Relaxed structures from a DFT study of these cases:
- rutile TiO2 with 2 P for Ti and 2 N for O in 8 formula units; lowest arrangement found, stress-free
- anatase TiO2 with 2 P for Ti and 2 N for O in 8 formula units; lowest arrangement found, stress-free
- α-PbO2-type TiO2 with 2 P for Ti and 2 N for O in 8 formula units; lowest arrangement found, stress-free

They can include metastable forms, forms that only their symmetry keeps from distorting, and reference structures, such as a clean host or a free molecule. Many lattices were held, and may come from another functional. Learned potentials proposed many of the starting structures, and made any amorphous part.

A crystal, started in the rutile structure (2 N, 14 O, 2 P and 6 Ti atoms), loosely relaxed in PBEsol with the lattice free:
24
Lattice="4.583 4.4011 -0.1563 5.8346 -5.6483 0.0048 -5.1211 0.735 -5.5098" pbc="T T T"
N -1.606 -0.782 -5.489
O 1.554 1.722 -5.466
P 1.817 3.067 -4.657
N 0.504 4.011 -4.553
Ti 2.576 -2.533 -4.197
O 4.671 0.309 -4.127
O 1.171 -1.334 -4.034
O -0.154 0.697 -3.674
O 2.306 2.83 -3.196
O 3.966 -1.969 -2.972
Ti 5.622 -0.819 -3.041
P 0.781 -0.276 -2.939
O 2.321 -3.691 -2.673
O 2.069 0.376 -2.472
O 0.098 -0.98 -1.758
Ti 2.815 1.915 -1.556
Ti 3.56 -2.923 -1.374
O 5.888 -1.354 -1.258
O 4.243 0.904 -1.199
O 4.747 -4.171 -1.058
Ti 10.188 -1.092 -0.229
O 1.531 1.29 -0.162
O 8.773 -2.438 -0.103
Ti 5.023 -0.31 -0.094

A crystal, started in the rutile structure (2 N, 14 O, 2 P and 6 Ti atoms), loosely relaxed in PBEsol with the lattice free:
24
Lattice="4.4854 4.5487 0.0849 5.6121 -5.6752 0.0165 -5.1183 0.5236 -5.6396" pbc="T T T"
O 1.765 -3.579 -5.576
N -1.705 -1.479 -5.459
O 0.865 1.66 -5.525
P 1.426 2.774 -4.527
N 0.428 4.044 -4.391
Ti 2.49 -2.481 -4.197
O 1.258 -1.096 -4.072
O 4.152 0.097 -4.043
O -0.636 0.363 -3.698
O 1.593 2.176 -3.103
Ti 5.261 -0.826 -2.882
P 0.248 -0.646 -2.946
O 1.899 -3.743 -2.845
O 3.738 -2.171 -2.753
O 3.969 2.684 -2.39
O 1.036 -0.072 -1.758
Ti 3.078 -3.272 -1.354
Ti 2.526 1.781 -1.444
O 3.649 0.414 -1.178
O 4.2 -4.579 -1.113
O 5.773 -1.295 -1.142
Ti 5.444 -5.499 -0.048
Ti 4.662 -0.531 0.027
O 3.137 3.046 -0.024

A crystal, started in the rutile structure (2 N, 14 O, 2 P and 6 Ti atoms), loosely relaxed in PBEsol with the lattice free:
24
Lattice="5.2626 5.3995 0.1585 5.3638 -5.5007 0.1162 -5.4903 0.0204 -5.4984" pbc="T T T"
Ti -0.719 -0.377 -5.371
O -1.94 -1.772 -5.31
N 3.295 -1.459 -5.269
Ti 4.713 -0.274 -5.193
O -1.346 1.101 -4.405
O 0.538 4.655 -4.057
Ti 2.905 -3.079 -4.035
O 4.302 1.144 -4.04
Ti 2.803 2.145 -3.87
O 0.269 -0.864 -3.715
O 1.768 0.942 -2.799
O 1.602 -3.634 -2.683
O 3.561 -2.129 -2.568
P 0.639 -0.021 -2.505
Ti 5.753 0.238 -2.461
O 2.808 3.312 -2.343
O -0.517 0.649 -1.724
O 4.32 0.486 -1.413
Ti 2.376 -2.427 -1.267
O 1.09 -1.028 -1.345
N 6.384 -0.828 -0.99
P 7.584 -1.903 -0.816
O 7.11 -3.186 -0.054
O 7.268 1.713 0.188

A crystal, started in the rutile structure (2 N, 14 O, 2 P and 6 Ti atoms), loosely relaxed in PBEsol with the lattice free:
24
Lattice="5.2486 5.3233 -0.0574 5.2847 -5.3592 0.1111 -5.3025 0.1289 -5.4285" pbc="T T T"
O -1.57 -1.95 -5.352
O 1.702 1.836 -5.276
O 1.45 -3.672 -5.14
O -1.262 0.991 -4.057
O 0.731 4.522 -4.107
Ti 2.735 -3.002 -4.034
O 4.228 0.909 -4.017
Ti 3.086 2.344 -4.038
O 0.516 -0.477 -3.708
P -0.773 -0.059 -2.952
N 3.488 4.008 -2.826
O 3.571 -1.697 -2.732
O 1.813 -3.446 -2.573
Ti 4.9 -0.41 -2.641
O 2.068 2.209 -2.366
O -0.681 0.695 -1.622
P 2.431 3.543 -1.638
N 6.394 -0.895 -1.318
Ti 2.423 -2.293 -1.229
O 4.54 0.781 -1.228
O 1.261 -1.007 -1.131
O 3.164 3.444 -0.269
Ti 0.382 0.2 -0.014
Ti 5.762 0.321 -0.031

A crystal, started in the rutile structure (2 N, 14 O, 2 P and 6 Ti atoms), loosely relaxed in PBEsol with the lattice free:
24
Lattice="4.7266 4.6933 -0.2317 4.6907 -4.6576 -0.0878 -4.5043 0.0735 -5.6223" pbc="T T T"
O 3.453 -1.301 -5.686
Ti 0.28 -0.054 -5.734
O 1.383 1.419 -5.66
P 4.38 -0.041 -5.536
Ti 2.211 2.524 -4.582
N 1.012 4.113 -4.615
O 3.832 0.995 -4.495
Ti 2.498 -2.52 -4.379
O -0.844 0.797 -4.36
O 0.934 -0.984 -4.304
O 1.422 1.606 -3.06
O 3.351 3.323 -3.062
O 3.484 -1.343 -2.972
Ti 5.132 0.293 -2.942
Ti -0.067 -0.071 -2.809
N 1.861 -3.099 -2.589
P 2.478 -1.764 -1.852
O 1.302 -0.794 -1.726
O 3.866 0.971 -1.664
Ti 2.43 2.214 -1.658
O 5.734 -0.822 -1.614
O 4.093 -4.183 -1.092
O 3.173 -1.659 -0.449
O 1.561 1.563 -0.213

A crystal, started in the rutile structure (Ti3PNO7), relaxed in PBEsol with the lattice free:
{"group": "C2", "cell": {"a": 13.027, "b": 7.032, "c": 6.242, "beta": 113.86}, "sites": [["N", "4c", 0.2262, 0.7218, 0.0957], ["O", "4c", 0.0256, 0.2373, 0.336], ["O", "4c", 0.0518, 0.7287, 0.241], ["O", "4c", 0.1175, 0.9126, 0.67], ["O", "4c", 0.1216, 0.5498, 0.6517], ["O", "4c", 0.1218, 0.3548, 0.0196], ["O", "4c", 0.134, 0.0249, 0.1509], ["O", "4c", 0.2421, 0.3041, 0.5108], ["P", "4c", 0.1591, 0.8134, 0.2389], ["Ti", "2a", 0, 0.2126, 0], ["Ti", "2b", 0, 0.7557, 0.5], ["Ti", "4c", 0.1194, 0.2905, 0.6667], ["Ti", "4c", 0.2379, 0.7458, 0.8014]]}

A crystal, started in the rutile structure (Ti3PNO7), relaxed in r2SCAN+rVV10 with the lattice free:
{"group": "C2", "cell": {"a": 13.036, "b": 6.814, "c": 6.278, "beta": 113.84}, "sites": [["N", "4c", 0.2257, 0.7196, 0.0934], ["O", "4c", 0.0246, 0.2369, 0.3337], ["O", "4c", 0.0511, 0.7252, 0.2394], ["O", "4c", 0.1164, 0.9254, 0.6651], ["O", "4c", 0.1216, 0.5493, 0.651], ["O", "4c", 0.1223, 0.3638, 0.0247], ["O", "4c", 0.1343, 0.026, 0.1507], ["O", "4c", 0.2443, 0.2976, 0.515], ["P", "4c", 0.1584, 0.8093, 0.2364], ["Ti", "2a", 0, 0.2197, 0], ["Ti", "2b", 0, 0.7528, 0.5], ["Ti", "4c", 0.1196, 0.2769, 0.6636], ["Ti", "4c", 0.2379, 0.7518, 0.8007]]}

A crystal, started in the rutile structure (Ti3PNO7), relaxed in LDA with the lattice free:
{"group": "C2", "cell": {"a": 12.941, "b": 6.687, "c": 6.238, "beta": 114.03}, "sites": [["N", "4c", 0.2244, 0.7181, 0.0898], ["O", "4c", 0.0257, 0.2377, 0.3348], ["O", "4c", 0.0487, 0.7244, 0.2383], ["O", "4c", 0.1164, 0.9313, 0.662], ["O", "4c", 0.122, 0.3662, 0.0185], ["O", "4c", 0.1224, 0.5501, 0.6506], ["O", "4c", 0.1338, 0.0291, 0.15], ["O", "4c", 0.2437, 0.2945, 0.5146], ["P", "4c", 0.1575, 0.8077, 0.2353], ["Ti", "2a", 0, 0.221, 0], ["Ti", "2b", 0, 0.7479, 0.5], ["Ti", "4c", 0.1198, 0.2697, 0.6657], ["Ti", "4c", 0.238, 0.7547, 0.799]]}

A crystal, started in the rutile structure (2 N, 14 O, 2 P and 6 Ti atoms), loosely relaxed in PBEsol with the lattice free:
24
Lattice="5.4643 5.2882 -0.1494 5.4764 -5.3005 0.1008 -5.4393 0.1696 -5.3356" pbc="T T T"
N -1.371 -1.681 -5.274
Ti -0.259 -0.186 -5.326
O 2.481 1.83 -5.152
P 3.695 2.42 -4.386
O 4.776 1.275 -4.228
N -1.011 1.261 -4.079
Ti 3.118 -2.771 -4.004
O 6.028 -0.809 -3.873
O 0.741 -0.324 -3.634
O 3.446 2.957 -2.966
P 0.041 0.871 -2.912
Ti 5.936 0.499 -2.66
O 3.411 -1.633 -2.622
O 1.042 1.995 -2.608
O 1.908 -3.622 -2.542
O -0.692 0.527 -1.596
Ti 2.175 2.998 -1.5
O 4.673 0.735 -1.391
Ti 2.492 -2.333 -1.211
O 6.664 -0.749 -1.235
O 1.035 -1.362 -0.978
O 3.688 3.587 -0.231
Ti 5.134 4.699 -0.213
O 7.271 -3.315 0.021

A crystal, started in the rutile structure (2 N, 14 O, 2 P and 6 Ti atoms), loosely relaxed in PBEsol with the lattice free:
24
Lattice="5.1825 5.533 0.1195 5.1009 -5.4508 0.1298 -5.3035 -0.0361 -5.5406" pbc="T T T"
Ti -0.631 -0.377 -5.4
O -1.852 -1.75 -5.29
N 3.265 -1.328 -5.309
N -0.971 1.215 -4.229
Ti 2.848 -2.863 -4.021
O 4.241 1.248 -3.998
O 0.718 4.804 -3.978
Ti 2.753 2.32 -3.941
O 0.413 -0.677 -3.732
P 0.073 0.701 -3.078
O 1.359 1.528 -2.909
O 1.522 -3.573 -2.739
O 3.433 -1.942 -2.607
Ti 5.469 0.587 -2.615
O 2.945 3.463 -2.361
O -0.621 0.703 -1.691
O 4.191 0.628 -1.299
Ti 2.251 -2.389 -1.248
O 0.993 -1.202 -1.084
O 6.27 -0.706 -1.037
P 7.441 -1.761 -0.841
O 6.87 -2.977 -0.064
O 7.18 1.815 0.122
Ti 4.951 5.261 0.059

A crystal, started in the columbite structure (2 N, 14 O, 2 P and 6 Ti atoms), loosely relaxed in PBEsol with the lattice free:
24
Lattice="0.1184 -0.0038 4.8842 4.8357 5.2968 0.0992 -5.1991 5.5832 -0.1078" pbc="T T T"
O -1.365 1.961 0.215
O 1.853 3.48 0.254
O -1.101 7.602 0.441
O -1.196 4.875 0.54
Ti -0.241 0.817 1.181
Ti 0.022 6.498 1.24
Ti -2.747 3.95 1.46
P 1.606 3.396 1.764
O 0.682 2.215 2.086
O 1.286 7.563 2.098
O 0.899 4.714 2.217
N -4.039 4.971 2.321
O 2.866 3.199 2.62
O 3.412 6.006 2.687
O -1.522 3.561 2.897
O -1.138 6.309 2.937
Ti -0.411 4.873 3.738
Ti 2.51 7.132 3.723
P -4.129 5.002 3.936
Ti -2.283 7.628 4.065
O 1.063 6.062 4.529
N -3.506 6.347 4.602
O 1.41 9.001 4.654
O -0.696 10.299 4.721

A crystal, started in the columbite structure (Ti3PNO7), relaxed in PBEsol with the lattice free:
{"group": "P2_1", "cell": {"a": 7.039, "b": 5.006, "c": 7.387, "beta": 99.08}, "sites": [["N", "2a", 0.1904, 0.0699, 0.3246], ["O", "2a", 0.0703, 0.9312, 0.9512], ["O", "2a", 0.1606, 0.5889, 0.4496], ["O", "2a", 0.2143, 0.4315, 0.8144], ["O", "2a", 0.2898, 0.608, 0.1609], ["O", "2a", 0.2913, 0.9396, 0.6983], ["O", "2a", 0.4193, 0.1033, 0.0544], ["O", "2a", 0.4962, 0.8071, 0.4273], ["P", "2a", 0.2795, 0.7711, 0.3415], ["Ti", "2a", 0.1662, 0.2297, 0.0837], ["Ti", "2a", 0.2499, 0.2559, 0.5859], ["Ti", "2a", 0.3303, 0.7455, 0.9066]]}

A crystal, started in the columbite structure (Ti3PNO7), loosely relaxed in r2SCAN+rVV10 with the lattice free:
{"group": "P2_1", "cell": {"a": 6.992, "b": 5.001, "c": 7.396, "beta": 99.18}, "sites": [["N", "2a", 0.1897, 0.0677, 0.3241], ["O", "2a", 0.0706, 0.9317, 0.95], ["O", "2a", 0.1585, 0.59, 0.447], ["O", "2a", 0.2127, 0.4313, 0.8135], ["O", "2a", 0.2914, 0.6082, 0.1619], ["O", "2a", 0.2924, 0.9386, 0.6967], ["O", "2a", 0.4199, 0.1021, 0.0541], ["O", "2a", 0.4966, 0.8075, 0.4278], ["P", "2a", 0.2802, 0.7704, 0.3412], ["Ti", "2a", 0.1664, 0.2309, 0.086], ["Ti", "2a", 0.2465, 0.2558, 0.5864], ["Ti", "2a", 0.3293, 0.7476, 0.9054]]}

A crystal, started in the columbite structure (Ti3PNO7), loosely relaxed in LDA with the lattice free:
{"group": "P2_1", "cell": {"a": 6.922, "b": 4.965, "c": 7.312, "beta": 99.05}, "sites": [["N", "2a", 0.1898, 0.0723, 0.3244], ["O", "2a", 0.0712, 0.9304, 0.9511], ["O", "2a", 0.1544, 0.5919, 0.4494], ["O", "2a", 0.2113, 0.4279, 0.8167], ["O", "2a", 0.2898, 0.9369, 0.6954], ["O", "2a", 0.2905, 0.6068, 0.1621], ["O", "2a", 0.4204, 0.0982, 0.053], ["O", "2a", 0.4993, 0.8076, 0.4284], ["P", "2a", 0.2798, 0.7728, 0.343], ["Ti", "2a", 0.1674, 0.2337, 0.0825], ["Ti", "2a", 0.2425, 0.256, 0.5849], ["Ti", "2a", 0.3285, 0.7473, 0.9063]]}
